Relaxed point defects in Y2SnSb (Cmcm)

Each is one defect in a periodic cell, named by the atoms that it adds and removes. Nearby atoms may have rearranged, and its site needn't be the most stable one. Unless it was free, the lattice is the bulk crystal's, which may come from another functional.

One Y vacancy (Sb12Sn12Y23), relaxed in r2SCAN:
47
Lattice="8.9362 0 -4.3263 8.9362 0 8.6527 -11.1703 -11.9335 -21.6316" pbc="T T T"
Sn -0.073 -10.894 -22.756
Y -2.235 -10.441 -20.548
Sn -4.471 -10.797 -18.389
Sn 0.005 -10.795 -18.386
Sn 4.549 -10.905 -18.341
Y -6.702 -10.438 -16.222
Y -2.235 -10.44 -16.228
Y 2.192 -10.446 -16.202
Sb 2.233 -7.461 -16.211
Sn 4.556 -10.901 -14.114
Y 4.503 -7.552 -14.083
Sn -0.083 -10.896 -14.015
Y -4.448 -7.553 -14.035
Y -0.035 -7.536 -14.039
Y 2.276 -10.443 -11.923
Sb -2.235 -7.634 -11.897
Sb 2.233 -7.459 -11.908
Sb 6.706 -7.447 -11.901
Y -0.028 -7.54 -9.757
Y 4.465 -7.546 -9.734
Y 8.937 -7.546 -9.73
Sb -0.001 -4.464 -9.745
Sb 4.467 -4.477 -9.738
Sb 2.232 -7.449 -7.572
Sb 6.698 -7.446 -7.566
Y -2.226 -4.37 -7.572
Y 2.234 -4.374 -7.58
Y 6.702 -4.367 -7.569
Sb 0.003 -4.465 -5.406
Sb 4.468 -4.484 -5.405
Sb 8.933 -4.463 -5.4
Y 4.453 -1.494 -5.395
Y 8.937 -1.447 -5.407
Y 6.701 -4.49 -3.246
Y 2.232 -4.378 -3.236
Y 11.168 -4.385 -3.247
Sn 2.233 -1.105 -3.235
Sn 6.704 -1.051 -3.247
Sb 4.47 -4.484 -1.08
Y 4.466 -1.498 -1.082
Y 13.419 -1.49 -1.093
Y 8.942 -1.448 -1.08
Sn 6.7 -1.098 1.07
Sn 11.187 -1.086 1.072
Sn 2.231 -1.035 1.085
Y 8.938 -1.475 3.245
Sn 6.683 -1.088 5.422

One Sn vacancy (Sb12Sn11Y24), relaxed in r2SCAN:
47
Lattice="8.9362 0 -4.3263 8.9362 0 8.6527 -11.1703 -11.9335 -21.6316" pbc="T T T"
Sn -0.004 -10.807 -22.711
Y -2.271 -10.431 -20.56
Sn -4.466 -10.778 -18.387
Sn 0.004 -10.799 -18.392
Sn 4.472 -10.995 -18.346
Y 2.277 -10.46 -16.229
Y -6.669 -10.428 -16.218
Y -2.252 -10.436 -16.216
Sb 2.24 -7.468 -16.224
Sn 4.455 -10.999 -14.102
Sn 0.001 -10.829 -14.061
Y -4.473 -7.601 -14.075
Y 0.006 -7.57 -14.071
Y 4.46 -7.607 -14.044
Y -2.289 -10.525 -11.894
Y 2.25 -10.443 -11.901
Sb -2.238 -7.568 -11.898
Sb 2.227 -7.45 -11.898
Sb 6.702 -7.443 -11.897
Sb -0.021 -4.472 -9.75
Y 0.002 -7.561 -9.723
Y 4.467 -7.538 -9.734
Y 8.936 -7.536 -9.734
Sb 4.461 -4.47 -9.736
Sb 2.232 -7.432 -7.571
Sb 6.704 -7.447 -7.572
Y -2.232 -4.376 -7.565
Y 2.236 -4.368 -7.571
Y 6.702 -4.377 -7.578
Y 4.48 -1.485 -5.476
Y 8.964 -1.495 -5.502
Sb 0.01 -4.468 -5.404
Sb 4.489 -4.486 -5.394
Sb 8.917 -4.482 -5.396
Sn 2.325 -1.1 -3.257
Y 6.7 -4.624 -3.246
Y 2.244 -4.395 -3.242
Y 11.166 -4.386 -3.249
Sn 11.086 -1.117 -3.238
Sb 4.487 -4.496 -1.093
Y 13.381 -1.478 -1.086
Y 4.447 -1.498 -1.001
Y 8.93 -1.484 -1.005
Sn 6.688 -1.122 1.117
Sn 11.172 -1.076 1.086
Y 8.959 -1.473 3.25
Sn 6.711 -1.12 5.374

One Sb vacancy (Sb11Sn12Y24), relaxed in r2SCAN:
47
Lattice="8.9362 0 -4.3263 8.9362 0 8.6527 -11.1703 -11.9335 -21.6316" pbc="T T T"
Sn -0.007 -10.802 -22.721
Y -2.231 -10.443 -20.553
Sn -4.465 -10.828 -18.389
Sn 0.004 -10.83 -18.383
Sn 4.478 -10.808 -18.386
Y -6.704 -10.448 -16.224
Y -2.233 -10.443 -16.22
Y 2.24 -10.438 -16.224
Sb 2.235 -7.445 -16.219
Sn -0.005 -10.806 -14.056
Sn 4.48 -10.804 -14.061
Y -4.505 -7.578 -14.074
Y 0.023 -7.572 -14.071
Y 4.443 -7.573 -14.051
Y 2.232 -10.431 -11.897
Y -2.236 -10.333 -11.899
Sb 6.703 -7.45 -11.937
Sb 2.232 -7.438 -11.903
Sb -0.011 -4.5 -9.754
Y 0.034 -7.573 -9.723
Y 8.924 -7.556 -9.735
Y 4.479 -7.549 -9.734
Sb 4.469 -4.482 -9.735
Sb 2.234 -7.448 -7.572
Y -2.231 -4.385 -7.576
Y 2.234 -4.377 -7.57
Y 6.701 -4.385 -7.564
Sb 6.701 -7.451 -7.534
Sb -0.002 -4.49 -5.405
Sb 4.481 -4.512 -5.385
Sb 8.92 -4.5 -5.386
Y 4.473 -1.494 -5.408
Y 8.936 -1.479 -5.408
Y 2.232 -4.38 -3.238
Y 11.174 -4.37 -3.248
Y 6.704 -4.281 -3.243
Sn 2.236 -1.107 -3.24
Sn 6.709 -1.081 -3.244
Sb 4.484 -4.502 -1.098
Y 4.47 -1.483 -1.078
Y 8.937 -1.478 -1.082
Y 13.399 -1.485 -1.084
Sn 2.223 -1.078 1.079
Sn 6.702 -1.102 1.082
Sn 11.169 -1.111 1.083
Y 8.939 -1.496 3.246
Sn 6.7 -1.108 5.407
